Relaxed structures: amorphous La73Si17Hf10 oxide

A learned potential made each cell by melting and quenching, and DFT then relaxed it at 0 K.

A cell of the glass, with its volume free (Hf4La28O62Si6), relaxed in r2SCAN+rVV10:
100
Lattice="11.6219 0 0 0 11.6219 0 0 0 11.6219" pbc="T T T"
O 3.829 3.112 0.077
La 6.561 10.359 0.115
O 4.209 8.915 0.353
La 10.07 0.423 0.517
O 0.99 4.033 0.51
Si 4.956 7.555 0.908
O 10.214 8.009 0.941
O 9.168 2.527 1.068
O 4.858 0.151 1.209
La 0.355 6.294 1.226
O 6.476 8.191 1.201
La 2.421 10.26 1.247
La 6.596 2.362 1.44
La 8.213 6.468 1.38
O 7.805 0.201 1.529
O 10.028 5.084 1.461
O 6.597 4.655 1.789
O 1.508 8.302 1.95
La 2.548 3.07 2.076
O 4.447 6.98 2.322
O 11.273 11.276 2.484
O 2.533 0.708 2.595
La 10.67 9.162 3.016
Si 7.907 0.095 3.131
O 4.864 2.457 3.061
La 9.982 3.375 3.089
Hf 4.441 0.397 3.28
O 8.357 7.537 3.409
O 3.99 9.974 3.454
O 8.659 10.362 3.556
O 2.998 4.76 3.716
La 5.291 5.016 3.673
O 0.104 5.988 3.733
O 6.393 11.486 3.712
O 8.566 1.408 3.798
O 0.586 2.789 3.757
La 6.53 8.857 3.833
La 2.722 7.951 3.958
La 0.857 0.412 4.317
O 8.725 4.556 4.536
O 0.839 9.391 4.47
La 9.804 6.612 5.02
O 5.18 7.301 5.072
La 1.243 4.542 5.246
O 3.972 0.913 5.329
O 9.745 8.898 5.878
O 7.167 9.654 5.939
La 8.806 11.511 5.917
O 5.928 4.677 6.013
O 2.034 6.927 6.031
O 11.093 0.001 6.13
O 2.277 10.895 6.353
O 1.797 1.973 6.519
O 10.866 5.041 6.545
Si 2.868 0.745 6.572
O 7.914 6.751 6.574
La 8.418 4.028 6.807
Hf 5.865 6.59 6.841
La 0.383 9.432 6.813
O 6.62 0.7 7.004
La 5.186 2.676 7.048
La 5.312 10.564 7.039
O 9.265 1.906 7.222
Hf 8.319 8.652 7.374
Si 2.517 6.835 7.575
O 3.81 0.759 7.907
O 4.073 6.467 7.856
O 6.047 8.416 7.88
La 11.367 1.523 8.074
O 10.713 7.733 8.103
O 8.81 10.432 8.113
O 1.655 5.615 8.238
O 2.282 8.262 8.324
O 6.908 3.087 8.465
Hf 11.216 5.813 8.463
O 9.22 5.255 8.749
O 6.592 5.802 8.707
O 0.358 10.798 8.836
O 4.077 3.298 8.987
La 7.868 0.947 9.114
O 11.549 3.742 9.073
Si 8.006 6.136 9.42
O 8.322 7.725 9.443
La 4.267 8.489 9.599
O 5.562 10.684 9.617
O 1.547 1.221 10.099
O 9.938 1.605 10.077
La 2.022 3.816 10.058
Si 1.266 11.209 10.108
La 4.159 1.01 10.345
La 10.34 8.833 10.328
O 2.741 10.535 10.341
La 5.668 4.276 10.36
O 11.312 6.246 10.467
O 6.385 1.803 10.851
O 7.923 5.388 10.87
La 10.02 3.89 10.953
O 8.781 10.487 11.005
O 4.889 6.593 11.205
O 0.403 10.663 11.398

A cell of the glass, with its volume free (Hf4La28O64Si7), relaxed in r2SCAN+rVV10:
103
Lattice="11.7041 0 0 0 11.7041 0 0 0 11.7041" pbc="T T T"
La 4.501 1.353 0.04
La 4.623 5.395 0.188
O 10.746 10.886 0.181
La 0.665 5.311 0.317
La 8.369 6.539 0.266
O 7.328 4.394 0.359
O 6.828 1.26 0.569
La 9.235 2.982 0.564
O 4.73 10.246 0.65
O 0.862 7.957 0.739
La 0.698 1.137 1.024
O 2.515 2.644 1.26
O 11.41 3.253 1.271
La 2.478 9.474 1.263
O 8.166 8.609 1.638
O 3.775 7.508 1.943
Si 7.342 0.784 1.996
O 8.984 0.851 2.054
La 9.629 10.289 2.126
O 9.851 6.356 2.228
O 6.724 6.491 2.184
O 4.428 4.136 2.313
La 5.762 8.821 2.292
Si 3.342 2.921 2.635
O 1.245 5.575 2.598
O 0.466 10.56 2.624
O 6.922 11.03 2.613
O 4.146 1.498 2.787
O 9.095 3.44 3.083
La 6.862 4.238 3.056
O 6.754 1.758 3.187
Hf 8.449 7.323 3.276
La 0.064 7.462 3.294
O 0.476 1.345 3.538
La 11.554 3.816 3.585
O 4.368 10.282 3.622
La 3.293 6.005 3.803
Hf 5.282 0.322 4.019
O 2.522 3.387 3.973
O 9.738 8.66 3.993
Si 0.235 11.499 3.966
O 6.953 8.383 4.385
O 10.381 11.317 4.508
O 7.839 5.961 4.636
La 8.83 1.627 4.738
O 1.753 7.656 4.828
O 11.246 5.737 4.935
O 5.291 4.94 5.044
O 1.259 11.044 5.133
O 4.467 7.56 5.219
O 6.761 0.184 5.431
O 7.269 3.269 5.531
La 3.131 9.545 5.545
O 4.078 0.66 5.557
O 10.457 2.918 5.748
Hf 6.255 6.916 5.665
La 7.955 9.935 5.798
La 2.156 1.876 6.034
Si 6.06 4.096 6.236
La 9.315 4.976 6.159
La 0.899 6.496 6.942
La 11.316 10.442 6.964
O 6.772 5.334 7.073
O 6.596 8.146 7.183
O 5.183 3.27 7.304
O 9.401 9.297 7.342
O 9.441 0.602 7.398
O 1.258 3.704 7.395
O 0.764 0.714 7.468
O 10.275 6.56 7.487
La 5.332 0.67 7.641
O 3.907 10.182 7.588
O 3.079 6.156 7.651
O 1.181 8.845 7.791
O 7.251 10.894 8.044
La 11.045 2.451 8.075
O 3.233 1.554 8.33
Si 8.279 0.364 8.533
O 9.411 4.123 8.498
La 4.402 7.731 8.534
O 7.422 1.697 8.842
La 3.237 4.108 8.851
La 8.046 8.734 9.089
La 2.349 11.277 9.099
Hf 10.026 5.889 9.348
La 6.875 4.145 9.379
O 11.512 10.743 9.425
O 0.347 6.215 9.574
O 7.995 6.273 9.644
O 5.104 5.823 9.693
O 8.98 11.371 9.887
O 4.771 11.378 10.004
La 0.394 8.457 10.16
O 9.914 7.842 10.348
O 5.928 8.884 10.336
O 3.3 9.148 10.433
Si 10.525 11.553 10.433
O 10.872 1.447 10.552
O 4.904 3.233 10.575
Si 4.759 9.925 10.757
O 2.632 4.984 10.987
O 10.074 4.964 11.225
O 2.268 11.659 11.575

A cell of the glass, with its volume free (Hf4La28O62Si6), relaxed in r2SCAN+rVV10:
100
Lattice="11.5999 0 0 0 11.5999 0 0 0 11.5999" pbc="T T T"
O 2.643 9.279 0.017
La 1.518 11.429 0.061
O 5.044 7.91 0.3
La 1.152 7.549 0.377
La 5.974 5.781 0.808
O 9.021 10.103 0.835
O 3.043 1.491 0.912
La 2.751 3.816 0.943
La 5.256 0.687 1.076
La 10.659 3.878 1.35
O 1.048 5.373 1.43
La 9.417 7.798 1.727
Hf 4.058 9.064 1.703
O 5.663 2.946 1.792
O 8.064 4.116 1.809
O 5.887 10.087 1.796
O 7.811 1.385 2.109
O 2.952 10.651 2.22
Si 7.221 2.859 2.374
O 2.559 7.813 2.439
O 0.019 8.268 2.387
O 0.392 10.998 2.503
O 10.07 5.719 2.585
O 7.275 7.147 2.564
O 4.71 5.182 2.732
La 9.735 11.586 2.7
O 11.093 2.282 3.186
O 2.694 3.363 3.349
Hf 1.493 9.469 3.347
La 2.06 1.049 3.379
O 9.026 9.458 3.509
Hf 4.678 3.241 3.698
La 0.516 6.192 3.751
O 4.436 8.859 3.782
O 4.446 1.241 3.942
O 6.896 3.198 3.978
La 6.741 9.066 3.969
La 8.021 5.505 4.077
La 4.179 6.59 4.411
Si 11.274 2.683 4.759
O 0.918 8.28 4.917
O 2.042 10.794 4.867
O 0.027 4.231 5.052
O 10.279 11.452 5.072
O 9.936 6.633 5.163
O 6.346 6.969 5.196
O 0.87 1.826 5.428
O 4.616 3.936 5.544
La 10.234 8.948 5.488
O 9.864 2.441 5.592
O 2.31 5.93 5.606
La 4.32 11.043 5.846
O 7.978 0.768 6.14
Si 9.58 0.877 6.109
O 6.208 9.726 6.15
La 2.365 3.63 6.419
O 7.803 4.788 6.389
La 6.638 2.809 6.582
La 10.067 4.99 6.888
O 3.008 1.406 7.059
La 1.769 7.664 7.116
La 1.148 11.486 7.204
O 8.725 8.768 7.26
La 6.792 7.168 7.465
O 0.089 9.307 7.477
O 3.088 9.699 7.484
O 5.555 0.527 7.608
O 10.236 0.607 7.573
La 7.401 10.756 7.883
O 11.56 6.47 8.019
O 11.417 3.429 8.222
O 4.576 6.662 8.549
O 5.515 3.341 8.596
O 2.733 4.603 8.621
O 8.775 6.275 8.646
O 7.968 2.525 8.918
La 10.279 8.301 8.981
O 6.333 8.928 9.103
La 4.098 1.317 9.155
Si 3.549 5.775 9.45
O 1.893 0.201 9.471
La 10.173 1.928 9.543
La 3.961 9.06 9.595
Si 6.65 3.093 9.753
La 0.576 4.848 9.789
O 2.324 6.897 9.793
O 8.998 10.453 9.886
O 7.034 4.513 10.509
Hf 8.782 5.624 10.456
O 6.01 1.981 10.744
O 9.874 3.955 10.703
O 4.929 10.927 10.716
O 4.007 5.172 10.908
O 10.584 6.585 10.962
O 11.229 9.514 11.024
Si 9.975 10.555 11.191
La 6.882 9.332 11.312
O 0.831 3.11 11.417
O 10.575 0.442 11.5
O 7.869 7.095 11.457

A cell of the glass, with its volume free (Hf3La28O62Si7), relaxed in r2SCAN+rVV10:
100
Lattice="11.6485 0 0 0 11.6485 0 0 0 11.6485" pbc="T T T"
O 7.126 2.963 0.052
O 3.668 3.149 0.102
O 2.378 0.787 0.276
O 5.817 5.243 0.301
O 7.5 7.757 0.278
O 7.813 11.643 0.442
O 2.088 9.736 0.584
La 0.155 11.368 0.747
O 1.024 3.01 0.777
O 0.866 7.478 0.77
Si 2.528 2.306 0.884
La 8.998 2.056 0.955
Hf 3.815 10.997 1.133
La 1.783 5.402 1.23
O 9.732 5.735 1.194
La 9.75 8.128 1.297
O 5.093 0.84 1.395
La 5.355 7.062 1.641
Si 1.5 8.672 1.718
La 5.591 3.314 1.862
O 5.114 9.598 1.868
O 3.829 5.295 2.294
O 0.19 9.377 2.419
O 10.714 0.774 2.457
O 2.801 2.309 2.49
Si 9.154 5.186 2.639
O 2.709 8.12 2.644
O 7.523 5.449 2.683
La 7.029 11.164 2.705
O 7.372 1.862 2.766
O 9.62 3.636 2.752
O 3.013 10.92 3.089
O 8.609 8.965 3.164
La 0.338 2.645 3.324
O 0.955 4.959 3.371
O 9.725 6.157 3.835
Hf 4.18 9.317 3.793
O 5.528 7.76 4.017
O 5.108 3.19 4.238
La 10.469 10.454 4.208
O 8.594 11.589 4.352
La 3.043 4.797 4.465
La 3.585 1.103 4.554
La 7.745 7.335 4.599
O 5.291 10.81 4.644
La 8.636 2.175 4.709
O 2.05 2.749 5.113
O 0.454 0.155 5.228
O 10.83 3.387 5.195
O 3.289 8.723 5.464
La 11.219 5.575 5.61
Si 5.685 3.705 5.674
O 7.275 3.753 5.911
O 11.144 8.829 5.917
O 5.01 5.134 5.985
O 1.882 5.836 6.25
La 1.605 9.99 6.272
O 4.978 2.508 6.604
O 3.091 0.059 6.748
O 7.403 0.695 6.721
La 0.481 1.977 6.773
La 4.497 7.314 6.816
O 6.869 7.786 6.854
O 9.172 6.562 7.035
O 9.632 1.96 7.102
La 5.519 11.047 7.173
Si 8.705 0.732 7.678
O 0.157 4.118 7.903
O 9.571 11.02 7.895
Si 7.914 7.131 7.951
La 10.654 8.624 8.083
Si 4.526 2.726 8.167
Hf 1.714 5.34 8.225
O 3.2 3.644 8.312
La 8.139 3.646 8.286
O 4.528 9.195 8.301
O 0.558 6.969 8.599
O 1.249 9.766 8.644
O 3.389 6.525 8.653
O 4.487 1.216 8.785
O 7.186 5.968 8.857
O 0.993 1.459 9.006
O 5.758 3.418 8.996
O 8.446 8.282 8.985
O 8.202 1.362 9.145
O 6.692 10.791 9.349
La 2.584 11.589 9.341
O 9.455 4.022 10.114
La 11.588 3.128 10.161
La 2.072 7.986 10.154
La 5.82 8.911 10.221
La 8.969 10.835 10.236
La 4.293 5.019 10.28
O 1.761 5.146 10.378
La 6.073 1.097 10.669
O 4.365 10.726 10.866
O 10.491 1.019 11.089
La 7.938 5.494 11.236
O 4.061 7.346 11.259
O 10.547 9.605 11.372

A cell of the glass, with its volume free (Hf4La28O64Si7), relaxed in r2SCAN+rVV10:
103
Lattice="11.8129 0 0 0 11.8129 0 0 0 11.8129" pbc="T T T"
O 6.41 3.177 0.205
O 0.385 4.155 0.24
O 6.473 0.367 0.405
O 4.429 5.345 0.481
O 6.807 6.875 0.719
La 1.54 0.485 1.188
Hf 4.847 7.131 1.25
O 2.543 10.202 1.214
O 10.798 0.047 1.323
O 2.77 7.403 1.491
La 2.294 5.007 1.607
O 3.827 1.286 1.679
La 10.681 2.538 1.672
O 9.507 6.704 1.701
La 8.032 8.54 1.745
La 4.702 10.955 1.844
La 7.196 2.15 2.085
O 5.715 8.892 2.076
O 0.151 6.007 2.268
Si 10.66 6.814 2.842
O 1.063 2.276 2.862
O 8.874 3.455 2.91
O 7.912 10.718 3.023
O 10.994 8.403 3.202
La 1.817 8.861 3.238
O 4.772 6.717 3.315
O 6.075 3.556 3.425
O 0.869 11.2 3.352
O 5.927 0.535 3.646
O 10.523 1.384 3.751
O 2.752 4.342 3.772
La 10.285 10.869 3.777
La 4.095 2.4 3.928
O 7.43 7.668 3.915
O 3.901 9.753 3.898
La 7.681 5.161 4.094
O 10.194 6.086 4.216
Hf 5.583 8.374 4.163
Si 7.065 11.359 4.272
Hf 0.783 1.074 4.538
La 0.474 4.648 4.794
O 1.566 6.874 4.763
O 6.339 10.19 5.173
O 8.149 0.229 5.268
O 2.665 0.913 5.342
La 3.666 5.747 5.486
La 11.4 7.811 5.699
O 11.299 0.061 5.804
La 9.608 2.046 5.779
O 1.472 9.631 5.772
O 0.277 2.593 5.874
O 4.785 8.061 5.998
O 9.867 9.555 6
O 8.378 4.038 6.065
La 3.453 10.392 6.115
O 4.386 3.169 6.162
O 6.039 5.602 6.38
O 1.96 4.644 6.702
O 11.127 5.663 6.668
La 7.949 9.84 7.049
La 2.504 2.532 7.379
O 7.659 7.682 7.498
La 6.254 3.606 7.572
La 9.02 5.791 7.629
La 11.758 10.498 7.575
Hf 5.627 7.095 7.726
O 8.694 1.53 8.023
O 3.646 6.557 8.05
O 0.083 8.226 7.952
O 2.267 11.714 8.079
La 0.901 6.044 8.345
O 5.562 8.97 8.706
O 9.508 10.888 8.74
O 4.427 3.112 9.084
O 8.163 4.14 9.064
Si 8.681 0.424 9.189
O 5.979 5.748 9.222
O 1.058 3.559 9.404
O 10.55 5.581 9.443
O 3.267 9.827 9.638
Si 2.344 11.232 9.63
O 7.14 11.722 9.598
La 10.12 3.154 9.765
La 3.77 5.313 10.027
Si 4.735 9.183 10.058
O 0.872 10.688 10.094
O 9.355 0.991 10.541
O 2.964 0.425 10.695
O 1.567 6.348 10.694
Si 1.167 3.162 10.988
O 4.37 7.918 11.014
O 5.472 10.265 11.033
Si 6.909 11.075 11.123
La 4.657 1.973 11.189
La 7.324 5.012 11.208
O 0.341 1.787 11.271
La 10.494 10.68 11.274
La 1.827 8.547 11.368
O 2.696 3.3 11.518
La 10.988 6.159 11.628
O 8.113 10.105 11.566
O 9.443 3.991 11.72
O 11.351 8.546 11.768

A cell of the glass, with its volume free (Hf4La28O62Si6), relaxed in r2SCAN+rVV10:
100
Lattice="11.6875 0 0 0 11.6875 0 0 0 11.6875" pbc="T T T"
O 10.489 8.296 0.057
La 6.273 5.388 0.231
O 1.069 1.794 0.318
O 8.466 4.492 0.274
O 0.229 6.06 0.281
Si 1.82 0.345 0.445
La 2.767 6.446 0.527
La 4.396 2.403 0.634
O 8.049 10.958 0.639
O 4.826 7.281 0.803
Si 6.517 11.361 0.99
O 9.567 2.097 1.126
Si 11.338 7.344 1.098
O 0.807 10.904 1.06
La 10.277 11.619 1.248
La 11.421 3.744 1.324
La 8.362 8.499 1.348
O 3.069 0.436 1.505
O 0.866 8.12 1.843
O 6.273 1.043 1.861
O 5.976 10.136 1.94
O 5.566 3.84 2.107
O 2.023 4.534 2.069
O 10.144 6.81 2.109
O 7.148 6.344 2.287
La 7.897 2.985 2.547
O 9.899 9.749 2.666
La 5.325 8.034 2.888
La 1.724 10.57 3.183
O 3.524 6.3 3.429
Si 2.226 5.268 3.489
O 10.477 3.432 3.601
O 7.795 8.397 3.783
O 11.316 0.259 3.875
O 3.732 9.351 3.933
La 4.856 11.655 3.879
O 0.957 6.16 3.961
La 10.987 8.054 3.971
Hf 7.88 6.378 4.133
O 8.441 1.381 4.16
La 5.128 4.398 4.335
O 7.496 4.341 4.442
La 8.577 10.579 4.559
O 2.556 4.251 4.735
Hf 10.389 1.745 4.81
O 4.963 2.078 4.789
O 2.582 0.254 4.894
O 1.125 9.229 5.002
O 6.178 6.532 5.16
O 9.602 6.383 5.299
O 6.488 11.337 5.393
La 11.456 4.708 5.498
La 2.741 7.758 5.476
O 10.142 9.394 5.675
O 0.365 2.402 5.793
La 2.707 2.227 6.061
La 6.951 1.745 6.226
O 9.823 0.384 6.322
La 0.385 11.013 6.385
O 9.319 3.28 6.466
O 0.848 6.744 6.636
O 5.691 3.7 6.883
La 7.352 5.269 7.18
La 10.342 7.802 7.342
O 3.612 7.711 7.74
O 1.653 0.901 7.895
O 11.199 4.477 7.948
O 4.74 0.674 7.977
Si 9.924 3.448 7.975
O 2.411 3.889 8.223
O 11.063 9.901 8.229
O 8.382 7.079 8.305
O 2.175 9.93 8.25
La 1.598 6.061 8.632
La 9.407 11.462 8.634
O 10.294 2.057 8.729
O 7.389 1.196 8.753
O 8.739 4.17 8.873
Si 3.25 8.844 8.852
O 7.381 10.102 8.875
Hf 3.067 0.105 8.975
La 4.664 3.655 9.079
O 5.986 5.683 9.084
O 11.446 7.237 9.309
O 4.502 9.862 9.258
Hf 6.077 11.492 9.264
La 6.493 7.925 9.371
La 0.862 2.565 9.598
O 3.34 1.796 10.091
O 2.563 8.027 10.103
La 0.347 9.519 10.307
La 9.732 5.963 10.431
O 10.56 11.377 10.605
La 8.513 2.579 10.715
O 2.1 11.292 10.695
O 10.995 3.818 10.778
O 6.149 3.042 10.929
O 3.74 4.708 11.149
O 7.721 7.264 11.129
O 5.757 11.64 11.236
